Relaxed structures: amorphous SiO2/HfO2 with an oxide layer of 50% Pr and 50% Ta

Each slab has the added oxide between SiO2 below and HfO2 above. Learned potentials melted, quenched and relaxed it. DFT then relaxed only its middle, for up to 12 steps.

A slab (Hf24O112Pr4Si24Ta4), relaxed in r2SCAN:
168
Lattice="10.5 0 0 0 10.5 0 0 0 29" pbc="T T F"
O 9.397 2.346 5.013
O 0.727 4.237 5.046
O 8.346 4.826 5.02
Si 9.644 3.925 5.415
O 1.41 1.772 5.482
O 10.32 10.194 5.504
O 6.551 6.678 5.626
O 3.377 3.662 5.69
Si 10.37 1.303 5.799
Si 1.814 3.294 5.893
O 2.364 9.515 6.008
Si 7.235 5.285 6.136
O 4.699 8.564 6.232
O 6.019 4.172 6.281
Si 0.819 9.331 6.458
O 4.219 6.012 6.551
Si 5.361 7.169 6.618
Si 4.443 4.417 6.674
O 0.429 7.787 6.787
O 9.6 4.135 7.001
Si 3.451 9.07 7.136
O 9.992 1.498 7.38
O 1.483 3.366 7.491
O 7.773 5.666 7.646
O 2.749 7.837 7.973
O 0.869 9.965 7.958
Si 0.24 4.218 8.12
Si 1.226 7.245 8.135
O 5.928 7.349 8.146
O 4.053 10.207 8.139
O 4.112 3.984 8.199
O 0.948 5.666 8.231
Si 10.428 0.563 8.634
Si 6.818 6.116 8.861
O 9.095 10.415 9.249
O 5.498 1.85 9.293
O 6.217 4.692 9.401
Si 4.369 0.517 9.533
Si 5.032 3.539 9.46
O 10.115 3.84 9.542
O 0.614 7.794 9.523
O 0.602 1.502 9.804
O 7.657 6.786 10.051
O 5.305 9.86 10.308
Pr 7.532 0.564 10.592
O 3.316 1.018 10.576
Si 10.377 2.699 10.646
O 4.326 3.638 10.847
Si 0.409 7.738 11.094
O 9.084 2.176 11.403
Si 7.957 7.489 11.457
O 9.402 8.182 11.477
O 0.565 6.219 11.654
O 6.954 8.745 11.676
O 1.433 8.795 11.763
Si 5.321 9.089 11.801
O 0.708 3.475 11.864
O 4.53 7.83 12.226
Pr 3.312 2.517 12.435
Si 1.007 4.967 12.547
O 7.872 6.429 12.642
O 1.407 0.956 12.729
O 2.576 4.883 12.725
O 5.266 10.407 12.787
O 7.832 0.464 12.942
Si 1.523 9.874 12.971
O 5.648 4.985 13.089
Si 7.027 5.493 13.635
Pr 9.791 1.426 13.78
O 2.872 9.563 13.812
O 5.388 2.31 13.887
Pr 3.977 6.269 13.924
O 0.17 9.626 13.902
O 0.298 5.09 14.032
Ta 6.436 0.682 14.141
O 7.939 4.372 14.312
O 6.579 6.557 14.879
O 3.549 3.57 15.034
O 7.742 1.798 15.076
O 6.629 9.558 15.106
O 1.706 7.712 15.256
Si 2.911 8.854 15.304
Si 4.875 2.811 15.409
O 10.145 3.052 15.548
Si 0.234 4.578 15.581
O 4.329 8.124 15.564
Hf 0.055 8.844 15.752
O 8.754 7.868 15.917
Hf 7.989 3.463 16.043
Ta 6.926 7.997 16.027
O 9.492 0.026 16.081
O 5.239 1.268 16.087
O 2.099 9.994 16.205
O 5.893 3.83 16.288
O 1.591 5.039 16.375
O 9.393 5.182 16.451
O 6.645 6.965 17.7
O 7.089 9.492 17.704
O 7.749 1.81 17.766
O 0.276 9.166 17.838
O 3.713 4.09 17.945
Hf 9.049 0.138 18
Hf 5.364 0.23 17.956
O 3.593 1.374 18.037
O 3.701 6.498 17.988
O 3.9 9.372 18.013
O 0.365 1.214 18.077
O 7.563 4.466 18.06
Hf 5.459 5.209 18.136
O 0.345 4.027 18.202
O 0.344 6.505 18.166
Hf 2.054 10.46 18.185
Ta 2.133 5.215 18.262
Ta 9.357 5.199 18.467
Hf 3.792 2.672 19.499
Hf 7.401 2.733 19.505
Hf 3.816 7.922 19.485
Hf 0.238 7.991 19.508
Hf 7.127 8.053 19.46
O 8.933 9.061 19.505
Hf 0.361 2.518 19.567
O 5.598 3.792 19.568
O 5.658 1.289 19.718
O 2.098 3.835 19.739
O 2.018 9.015 19.678
O 5.529 9.088 19.81
O 9.036 1.285 19.947
O 9.134 3.84 19.88
O 2.088 6.455 19.922
O 5.547 6.464 19.904
O 8.929 6.52 19.851
O 2.052 1.275 20.005
O 0.294 2.383 21.6
O 3.8 2.379 21.598
O 7.3 2.381 21.599
O 0.292 7.635 21.613
O 3.799 7.631 21.61
O 7.3 7.633 21.612
O 0.302 5.108 21.806
O 3.802 5.106 21.802
O 7.303 5.106 21.804
O 0.301 10.355 21.799
O 3.801 10.353 21.796
O 7.302 10.353 21.799
Hf 2.051 0.969 22.081
Hf 5.553 0.968 22.081
Hf 9.051 0.971 22.084
Hf 2.051 6.221 22.096
Hf 5.553 6.22 22.095
Hf 9.051 6.224 22.099
Hf 0.302 3.632 23.188
Hf 3.802 3.631 23.184
Hf 7.303 3.63 23.187
Hf 0.3 8.888 23.194
Hf 3.801 8.886 23.191
Hf 7.301 8.886 23.193
O 2.05 2.338 23.552
O 5.551 2.337 23.553
O 9.05 2.338 23.559
O 2.055 4.778 23.618
O 5.552 4.777 23.617
O 9.053 4.779 23.619
O 2.049 7.592 23.566
O 5.55 7.591 23.567
O 9.048 7.592 23.574
O 2.052 10.033 23.612
O 5.55 10.033 23.613
O 9.052 10.035 23.615

A slab (Hf24O112Pr4Si24Ta4), relaxed in r2SCAN:
168
Lattice="10.5 0 0 0 10.5 0 0 0 30" pbc="T T F"
O 6.332 1.3 5.346
O 9.19 0.723 5.366
O 3.861 0.31 5.509
O 1.359 10.039 5.592
O 3.289 8.157 5.773
O 3.444 5.372 5.925
Si 7.74 1.018 6.12
Si 10.483 0.13 6.238
Si 4.929 1.329 6.199
Si 2.856 9.693 6.155
O 4.402 2.863 6.28
Si 3.821 6.833 6.552
O 5.456 6.79 6.569
O 7.414 4.981 6.839
O 1.947 3.514 6.925
Si 3.469 4.04 6.875
O 8.003 7.577 6.935
O 7.447 10.14 6.902
O 0.426 1.409 7.108
O 7.867 2.301 7.107
O 9.841 3.925 7.073
O 9.927 9.384 7.111
Si 6.879 6.454 7.264
Si 0.567 2.962 7.499
Si 8.284 3.799 7.534
Si 8.409 9.022 7.54
O 5.157 0.792 7.733
O 3.045 9.826 7.785
O 3.082 6.84 8.03
O 3.98 4.497 8.38
O 5.314 8.679 8.553
Si 4.472 10.071 8.559
O 6.716 6.516 8.883
O 0.556 2.949 9.117
O 8.104 3.951 9.126
O 8.279 9.181 9.132
Si 3.487 5.779 9.182
Si 5.773 7.567 9.66
O 1.106 8.41 9.721
Si 9.607 3.484 9.939
O 2.22 5.626 10.128
O 4.149 10.352 10.131
O 4.453 6.72 10.153
O 9.041 7.178 10.592
Si 8.202 8.55 10.621
O 10.027 4.797 10.772
Ta 2.016 7.449 10.807
O 8.975 2.318 10.871
O 6.607 8.219 10.871
O 6.193 2.503 11.16
O 3.678 2.115 11.547
Si 9.773 6.156 11.582
Si 3.565 10.252 11.64
O 8.761 9.47 11.811
Si 7.677 2.421 11.868
O 3.094 8.647 11.858
O 2.036 0.381 11.997
Si 4.941 3.023 12.11
O 0.74 6.794 12.05
O 1.311 3.17 12.406
O 4.288 4.457 12.403
Si 2.309 1.954 12.468
O 7.65 3.887 12.541
O 7.863 1.16 12.88
O 4.492 10.475 12.94
O 9.019 6.029 12.975
Si 8.518 10.213 13.241
O 5.441 2.463 13.585
Pr 2.358 4.782 13.697
Si 8.122 4.878 13.709
O 2.837 1.833 14.028
O 7.46 9.302 14.129
O 9.871 10.295 14.136
Pr 1.837 9.21 14.181
Ta 4.717 1.093 14.622
O 9.159 3.956 14.558
O 7.062 5.595 14.629
O 2.003 6.888 14.713
O 3.834 9.804 15.416
O 6.313 0.591 15.563
O 1.326 3.656 15.619
Si 7 9.647 15.66
O 1.446 0.49 15.817
O 0.471 8.685 16.004
O 4.193 2.12 16.13
Ta 10.131 0.012 16.275
O 9.681 1.854 16.252
Ta 9.905 3.82 16.268
O 10.174 5.826 16.324
O 5.916 8.597 16.333
Hf 2.289 2.124 16.497
Pr 7.594 6.432 16.641
Hf 1.294 6.934 16.63
O 8.346 9.575 16.576
Si 4.319 9.036 16.801
O 3.414 7.681 17.016
O 8.382 4.318 17.339
O 2.388 5.342 17.502
O 5.72 5.401 17.561
O 0.197 3.497 18.143
O 4.138 9.991 18.073
O 10.481 10.406 18.127
O 2.2 2.141 18.459
Hf 4.081 6.209 18.467
O 0.503 7.67 18.589
O 7.791 7.79 18.711
O 7.564 2.634 19.023
O 4.148 3.674 19.034
O 5.074 7.833 19.029
Hf 6.143 4.13 19.127
Hf 9.355 8.913 19.072
Hf 1.918 4.178 19.177
Hf 9.197 4.048 19.386
O 7.765 5.332 19.801
O 2.68 5.95 19.938
O 8.808 0.092 20.098
O 0.26 5.171 20.065
Hf 4.276 9.459 20.076
O 5.562 0.655 20.176
O 5.334 5.666 20.181
Pr 0.731 1.103 20.299
Hf 6.684 7.087 20.265
O 2.946 0.479 20.473
Hf 4.064 2.124 20.461
Hf 1.047 7.066 20.487
Hf 7.433 1.418 20.578
O 9.366 2.759 20.895
O 2.28 3.104 20.927
O 9.74 8.216 20.86
O 2.477 8.464 20.87
O 5.92 3.055 20.965
O 5.958 8.747 21.08
O 0.667 1.881 22.602
O 4.163 1.882 22.604
O 7.666 1.881 22.603
O 0.667 7.132 22.607
O 4.165 7.131 22.608
O 7.663 7.133 22.607
O 0.664 4.403 22.795
O 4.165 4.403 22.8
O 7.665 4.403 22.798
O 0.665 9.653 22.798
O 4.168 9.655 22.797
O 7.664 9.653 22.801
Hf 2.414 3.285 23.088
Hf 5.915 3.286 23.088
Hf 9.415 3.285 23.088
Hf 2.416 8.536 23.091
Hf 5.914 8.534 23.094
Hf 9.415 8.535 23.092
Hf 0.666 0.62 24.184
Hf 4.167 0.62 24.185
Hf 7.666 0.619 24.186
Hf 0.665 5.869 24.186
Hf 4.164 5.869 24.189
Hf 7.665 5.869 24.187
O 2.414 1.909 24.561
O 5.916 1.903 24.555
O 9.415 1.905 24.557
O 2.412 4.718 24.615
O 5.916 4.714 24.617
O 9.415 4.716 24.615
O 2.415 7.16 24.563
O 5.912 7.154 24.563
O 9.415 7.156 24.561
O 2.416 9.969 24.614
O 5.914 9.963 24.622
O 9.416 9.966 24.618

A slab (Hf24O112Pr4Si24Ta4), relaxed in r2SCAN:
168
Lattice="10.5 0 0 0 10.5 0 0 0 30" pbc="T T F"
O 3.067 4.83 5.463
O 4.667 7.1 5.532
O 5.625 4.54 5.583
O 2.52 8.545 5.659
O 5.421 1.825 5.844
O 1.335 2.779 5.873
O 0.708 10.421 5.916
Si 4.436 5.567 5.977
O 0.04 7.7 5.993
O 4.965 9.688 5.976
O 9.241 5.176 6.104
O 7.597 3.036 6.342
Si 4.02 8.399 6.268
O 3.071 0.876 6.364
Si 5.995 3.208 6.448
Si 1.106 8.886 6.376
Si 1.522 1.25 6.479
Si 2.011 4.146 6.505
Si 4.64 0.647 6.61
Si 10.241 6.297 6.771
O 1.077 5.396 6.959
Si 8.636 4.002 7.073
O 4.352 5.691 7.598
O 9.753 3.099 7.814
O 2.792 3.655 7.859
O 3.855 8.33 7.897
O 1.115 1.322 8.024
O 5.402 3.393 7.972
O 1.316 8.785 8.002
O 5.012 0.699 8.194
O 7.817 4.798 8.229
O 9.558 6.74 8.191
Si 4.153 4.334 8.457
Si 10.461 2.067 8.832
Si 2.661 8.774 8.92
Si 8.626 5.834 9.159
O 7.441 6.9 9.573
Si 4.804 10.432 9.594
O 9.401 1.102 9.673
O 3.196 10.093 9.676
O 5.747 9.108 9.827
O 0.72 2.93 9.957
O 4.066 4.512 10.026
O 2.539 7.613 10.017
O 9.439 5.444 10.516
Si 6.44 7.764 10.507
O 5.05 1.075 10.721
O 5.248 6.725 10.928
Si 9.052 0.701 11.237
Si 4.434 5.413 11.316
O 9.408 9.648 11.547
O 7.457 0.756 11.598
Si 2.362 7.339 11.588
O 0.774 7.077 11.716
O 7.23 8.184 11.818
Si 10.139 5.962 11.884
O 3.017 5.892 11.958
Si 5.926 0.822 12.062
Pr 1.153 2.861 12.069
O 9.816 1.595 12.342
O 5.102 4.386 12.341
O 3.012 8.512 12.477
O 5.298 9.967 12.692
O 0.001 4.702 12.829
O 9.159 6.692 12.97
Ta 8.732 8.593 13.02
O 5.79 2.014 13.147
O 3.283 2.649 13.424
Si 4.848 3.287 13.489
Si 4.026 9.336 13.473
O 3.141 0.105 14.01
O 10.238 9.002 14.023
O 7.441 5.504 14.307
O 1.135 1.679 14.399
Si 2.729 1.544 14.55
O 7.506 8.798 14.468
O 8.936 3.295 14.606
Ta 9.188 5.148 14.595
O 4.464 8.491 14.736
O 4.972 3.883 14.933
Hf 9.766 1.616 15.153
O 0.536 5.952 15.335
O 8.853 10.491 15.835
O 3.209 1.905 16.041
Pr 0.535 8.895 16.202
Pr 6.467 4.935 16.311
O 2.686 7.353 16.346
O 8.848 5.29 16.45
Ta 7.524 9.14 16.353
O 2.907 4.417 16.522
O 5.888 10.164 16.569
Hf 4.143 8.991 16.675
Ta 1.682 5.86 16.788
O 2.478 10.052 16.773
O 10.186 2.058 16.92
Si 3.845 3.131 16.934
O 8.943 7.982 16.939
O 6.426 7.455 16.995
O 5.43 2.783 17.155
O 0.709 7.244 17.955
O 0.488 4.86 18.137
O 4.638 5.232 18.303
Hf 9.342 6.295 18.261
O 0.445 10.312 18.285
O 7.712 10.291 18.286
O 4.32 8.011 18.39
O 4.245 0.135 18.476
Hf 2.273 0.866 18.457
Hf 6.066 1.217 18.492
O 7.771 2.403 18.451
O 3.324 2.78 18.492
O 7.471 5.348 18.577
Hf 9.569 1.39 18.806
Hf 5.832 6.74 18.871
O 0.939 2.186 19.278
O 8.841 7.83 19.558
O 5.785 2.8 19.939
Hf 4.237 4.142 19.945
Hf 7.579 3.854 19.998
Hf 0.579 4.038 20.011
Pr 0.664 8.669 19.988
Hf 4.122 9.196 20.084
Hf 7.684 9.344 20.105
O 2.475 0.107 20.328
O 9.331 2.869 20.284
O 9.522 5.4 20.309
O 6.009 8.134 20.284
O 6.051 0.213 20.393
O 2.405 4.873 20.44
O 2.713 7.932 20.407
O 9.328 0.068 20.482
O 5.862 5.359 20.545
O 0.684 9.463 22.15
O 7.684 9.462 22.148
O 0.685 4.213 22.152
O 4.183 4.211 22.153
O 7.682 4.212 22.151
O 4.183 9.461 22.151
O 0.685 1.489 22.345
O 4.185 1.489 22.345
O 7.684 1.488 22.344
O 0.685 6.739 22.345
O 4.184 6.737 22.348
O 7.685 6.738 22.344
Hf 2.434 0.376 22.635
Hf 5.934 0.375 22.634
Hf 9.435 0.376 22.633
Hf 2.433 5.625 22.637
Hf 5.934 5.624 22.636
Hf 9.435 5.625 22.636
Hf 0.685 2.961 23.734
Hf 4.185 2.96 23.736
Hf 7.684 2.96 23.735
Hf 0.685 8.212 23.735
Hf 4.185 8.211 23.735
Hf 7.685 8.211 23.732
O 2.432 4.255 24.111
O 5.934 4.256 24.11
O 9.434 4.254 24.108
O 2.432 9.506 24.108
O 5.935 9.506 24.108
O 9.433 9.505 24.105
O 2.435 1.813 24.159
O 5.934 1.815 24.159
O 9.434 1.813 24.158
O 2.434 7.064 24.16
O 5.936 7.066 24.158
O 9.435 7.064 24.16

A slab (Hf24O112Pr4Si24Ta4), relaxed in r2SCAN:
168
Lattice="10.5 0 0 0 10.5 0 0 0 30" pbc="T T F"
O 4.816 9.271 5.447
O 5.303 1.534 5.573
O 2.946 6.941 5.67
O 7.318 10.379 5.658
O 1.127 8.597 5.761
O 5.71 4.229 5.874
Si 5.718 0.02 6.021
O 1.994 0.681 6.091
O 0.053 6.23 6.237
O 5.503 6.865 6.155
Si 4.252 7.87 6.163
O 3.381 3.003 6.421
O 7.854 5.862 6.373
Si 1.434 7.113 6.356
O 9.991 10.393 6.364
O 0.699 2.908 6.531
Si 5.011 2.874 6.455
O 8.59 2.023 6.648
Si 1.025 9.971 6.59
Si 8.499 0.38 6.67
Si 6.28 5.552 6.662
Si 2.096 2.129 6.847
Si 9.253 5.872 7.205
Si 9.8 2.844 7.378
O 5.594 0.103 7.644
O 3.852 8.416 7.63
O 9.397 4.352 7.744
O 5.571 2.79 8
O 1.685 7.072 7.976
O 1.512 9.627 8.12
O 8.112 10.235 8.114
O 6.005 5.307 8.263
O 2.183 1.842 8.451
O 9.069 6.907 8.469
Si 2.499 8.381 8.511
O 10.091 1.973 8.714
Si 6.66 10.375 8.826
Si 5.738 3.947 9.139
Si 0.988 1.956 9.534
O 5.927 9.077 9.617
O 4.342 4.078 9.926
Si 9.834 7.052 9.955
O 3.157 8.493 9.973
O 6.757 0.889 10.101
O 0.638 6.052 10.148
O 6.925 3.789 10.206
O 10.245 8.622 10.166
O 1.032 3.381 10.259
O 0.993 0.632 10.475
Si 4.697 8.645 10.597
Si 1.054 4.771 11.081
O 8.829 6.588 11.146
Si 10.421 9.974 11.088
O 9.028 0.288 11.152
Si 3.79 3.725 11.408
O 5.031 7.261 11.421
Si 7.547 0.765 11.534
O 3.288 2.249 11.617
O 2.579 4.804 11.7
Si 6.811 3.664 11.807
O 4.392 9.569 11.907
O 7.427 2.237 12.222
O 10.358 4.663 12.178
O 5.237 3.822 12.342
Si 9.052 5.631 12.458
O 0.621 9.725 12.479
Pr 2.593 0.352 12.58
O 7.664 4.752 12.611
O 6.98 10.3 12.678
O 2.477 7.454 13.022
Ta 4.452 7.698 13.213
O 9.277 6.339 13.835
O 4.78 6.1 13.967
O 5.901 8.578 14.2
Si 6.952 9.822 14.241
Si 1.894 8.053 14.424
O 3.18 9.114 14.554
O 2.593 1.498 14.707
O 0.414 8.574 14.809
O 8.454 9.573 14.772
Pr 5.362 4.033 14.968
O 6.316 0.439 15.271
O 3.122 3.929 15.435
O 1.938 6.803 15.493
O 0.013 1.57 15.602
Ta 1.566 2.628 15.879
Pr 9.923 6.498 15.907
Hf 10.018 10.103 15.92
O 7.492 6.847 16.071
Pr 3.818 0.184 16.259
O 0.87 4.393 16.374
O 5.116 2.25 16.561
O 7.713 3.413 16.569
O 4.756 5.724 16.572
Hf 2.692 5.458 16.723
O 1.456 9.959 16.755
Hf 6.915 1.582 16.969
Ta 6.076 6.961 17.124
O 4.923 8.551 17.092
O 8.526 0.167 17.359
O 2.326 2.031 17.499
O 9.938 8.434 17.514
O 2.484 7.071 18.111
O 9.61 5.637 18.296
O 5.953 0.228 18.414
Hf 8.271 4.097 18.401
O 6.635 5.555 18.419
Hf 1.37 8.828 18.372
O 2.932 4.632 18.655
O 3.145 9.845 18.721
O 6.715 8.104 18.778
O 7.075 2.505 18.945
Hf 8.59 9.262 18.918
O 9.683 2.841 19.003
Ta 4.856 9.173 19.023
Hf 2.742 2.756 19.351
O 0.027 10.067 19.44
O 4.573 7.512 19.931
O 4.454 2.245 20.015
Hf 2.857 6.183 20.028
O 1.149 7.544 20.124
Hf 6.15 1.311 20.205
Hf 10.05 1.363 20.175
Hf 10.048 6.261 20.163
Hf 6.44 6.366 20.239
O 8.682 7.718 20.23
O 8.161 0.18 20.428
O 1.394 1.857 20.407
O 8.165 5.045 20.569
O 1.261 4.995 20.662
O 4.816 5.199 20.677
O 5.069 10.087 20.687
O 3.011 0.997 22.284
O 6.507 0.994 22.285
O 10.012 0.993 22.29
O 3.013 6.247 22.292
O 6.509 6.244 22.294
O 10.008 6.243 22.294
O 3.006 3.72 22.486
O 6.507 3.719 22.486
O 10.012 3.716 22.485
O 3.007 8.972 22.489
O 6.51 8.966 22.484
O 10.008 8.967 22.481
Hf 1.259 4.832 22.779
Hf 4.758 4.834 22.779
Hf 8.261 4.833 22.777
Hf 1.258 10.083 22.771
Hf 4.76 10.081 22.772
Hf 8.258 10.082 22.771
Hf 3.008 2.244 23.871
Hf 6.507 2.246 23.869
Hf 10.009 2.247 23.872
Hf 3.008 7.497 23.876
Hf 6.51 7.495 23.876
Hf 10.009 7.499 23.873
O 1.266 0.951 24.244
O 4.76 0.951 24.244
O 8.252 0.954 24.241
O 1.265 6.204 24.248
O 8.261 6.203 24.25
O 1.257 3.391 24.304
O 4.755 3.391 24.3
O 8.26 3.393 24.297
O 4.759 6.2 24.254
O 1.254 8.644 24.298
O 4.76 8.641 24.297
O 8.26 8.645 24.297

A slab (Hf24O112Pr4Si24Ta4), relaxed in r2SCAN:
168
Lattice="10.5 0 0 0 10.5 0 0 0 30" pbc="T T F"
O 3.835 1.949 5.484
O 5.42 7.312 5.483
O 7.179 9.641 5.644
O 4.566 9.791 5.566
O 4.214 4.76 5.731
O 2.009 0.063 5.917
O 2.869 7.014 6.022
O 0.617 8.298 5.974
Si 5.799 8.831 6.049
O 9.753 10.49 5.976
Si 3.579 0.453 6.127
O 0.619 5.64 6.11
Si 4.319 6.324 6.226
O 7.817 1.751 6.333
Si 3.627 3.347 6.33
Si 8.202 0.136 6.456
O 2.006 3.444 6.508
Si 0.658 9.84 6.472
O 9.778 3.491 6.618
Si 1.352 7.005 6.57
Si 0.667 4.243 6.94
Si 8.435 2.931 7.318
O 5.976 8.555 7.642
O 3.978 0.544 7.705
O 4.425 3.103 7.726
O 7.401 4.099 7.841
O 4.625 6.351 7.829
O 0.725 9.852 8.081
O 8.092 10.269 8.051
O 1.272 7.04 8.204
O 0.771 4.534 8.539
Si 4.677 1.736 8.564
O 8.822 2.155 8.685
Si 5.634 7.336 8.655
O 6.238 1.427 8.888
Si 7.788 0.97 9.099
O 6.863 6.361 9.105
Si 7.274 4.813 9.267
Si 1.423 5.824 9.31
Si 0.777 9.684 9.726
O 2.869 5.766 9.927
O 4.821 8.065 9.862
O 3.969 1.756 9.998
O 6.02 4.137 10.018
O 8.695 4.539 10.039
O 2.09 8.768 10.114
O 9.926 9.074 10.39
O 0.936 0.668 10.453
O 7.877 0.901 10.708
O 0.493 5.705 10.72
Si 3.543 8.49 10.797
Si 9.92 4.513 11.099
O 0.408 3.175 11.303
O 8.624 6.994 11.348
Si 4.038 1.067 11.443
O 3.93 9.948 11.446
Si 5.922 4.179 11.636
Si 1.107 1.711 11.671
Si 9.089 8.531 11.731
Si 7.097 1.507 11.998
O 2.699 1.749 12.109
O 7.06 3.113 12.079
O 6.552 5.614 12.125
O 3.67 7.532 12.095
O 7.629 9.175 12.064
O 5.509 1.13 12.155
O 4.456 4.006 12.168
Pr 2.715 5.385 12.187
Si 8.086 6.037 12.529
O 9.239 4.854 12.559
O 10.032 8.422 13.03
O 0.49 1.304 13.142
Pr 5.845 8.372 13.168
O 8.014 1.152 13.271
O 7.744 6.793 13.922
O 1.324 3.811 14.532
O 3.11 5.791 14.512
O 6.569 10.051 14.82
Ta 0.683 2.077 14.856
Ta 8.16 0.717 15.078
Pr 9.479 7.752 15.132
Si 1.843 5.216 15.343
O 9.446 2.269 15.408
O 5.074 3.42 15.395
O 9.511 10.09 15.372
O 0.618 6.212 15.477
O 5.007 7.918 15.456
O 1.744 1.222 16.111
Pr 4.898 5.702 16.217
Hf 5.73 9.372 16.56
O 7.209 1.23 16.712
O 2.541 4.678 16.693
O 7.464 8.208 16.745
O 4.554 0.797 16.751
Ta 5.577 2.5 16.849
O 6.869 4.166 17.06
Hf 2.728 0.863 17.935
O 4.116 3.03 18.063
O 4.042 9.185 18.078
O 8.914 6.041 18.385
O 3.836 6.246 18.361
O 1.526 9.738 18.441
O 1.555 2.576 18.547
O 8.935 2.766 18.505
O 6.468 6.227 18.523
O 6.499 9.752 18.531
O 9.051 9.77 18.494
O 1.307 6.237 18.597
Hf 2.509 4.465 18.707
Hf 7.825 7.947 18.726
O 6.455 2.512 18.752
Ta 7.786 4.471 18.768
Hf 7.87 0.937 18.904
Hf 2.572 7.907 18.864
O 3.956 0.904 19.695
Hf 0.004 2.639 19.988
Hf 10.35 6.149 20.003
Hf 5.135 6.2 20.011
Hf 5.103 9.659 19.992
Hf 0.013 9.766 19.974
Hf 4.999 2.625 20.073
O 9.326 7.906 20.127
O 3.981 4.419 20.194
O 9.239 4.428 20.24
O 9.258 0.981 20.323
O 3.949 7.931 20.335
O 1.256 4.404 20.419
O 6.569 4.47 20.363
O 6.508 7.968 20.41
O 6.46 0.84 20.518
O 1.214 0.921 20.511
O 1.298 8.021 20.462
O 0.111 2.674 22.123
O 5.357 2.69 22.122
O 0.115 6.177 22.125
O 5.36 6.18 22.122
O 0.108 9.683 22.118
O 5.359 9.678 22.115
O 2.636 2.684 22.322
O 7.885 2.683 22.317
O 2.639 6.181 22.318
O 7.89 6.178 22.311
O 2.636 9.682 22.31
O 7.882 9.679 22.321
Hf 1.52 0.931 22.604
Hf 6.773 0.932 22.604
Hf 1.523 4.432 22.609
Hf 6.769 4.432 22.607
Hf 1.523 7.932 22.602
Hf 6.772 7.927 22.603
Hf 4.107 2.683 23.708
Hf 9.357 2.679 23.706
Hf 4.108 6.182 23.707
Hf 9.356 6.178 23.705
Hf 4.106 9.681 23.698
Hf 9.359 9.679 23.703
O 0.15 0.927 24.077
O 2.959 0.93 24.129
O 5.399 0.933 24.07
O 8.21 0.932 24.131
O 0.149 4.427 24.079
O 2.959 4.435 24.139
O 5.401 4.435 24.082
O 8.209 4.432 24.133
O 0.15 7.934 24.072
O 2.959 7.936 24.129
O 5.4 7.932 24.075
O 8.21 7.925 24.131
